Relaxed point defects in Lu5Pt2Sb (I4/mcm)

Each is one defect in a periodic cell, named by the atoms that it adds and removes. Nearby atoms may have rearranged, and its site needn't be the most stable one. Unless it was free, the lattice is the bulk crystal's, which may come from another functional.

One interstitial H atom (HLu10Pt4Sb2), relaxed in r2SCAN with the lattice free:
17
Lattice="-7.4001 0 0 -7.4001 -7.4001 0 18.5003 18.5003 6.9809" pbc="T T T"
Pt -10.05 -6.376 0.085
Pt -6.35 -4.757 0.055
Lu -11.09 -3.716 0.07
Pt -8.43 -2.676 0.055
Pt -4.73 -1.057 0.085
Lu -7.39 -0.016 0.07
Lu -2.521 -1.185 2.025
Lu -4.859 1.153 2.025
Lu -1.138 2.536 2
Lu 1.158 4.831 2
Sb -3.69 3.684 3.56
Sb 0.01 7.384 3.56
H 3.71 7.384 3.56
Lu 2.541 6.215 5.096
Lu 4.879 8.553 5.096
Lu 8.558 9.936 5.121
Lu 6.263 12.231 5.121
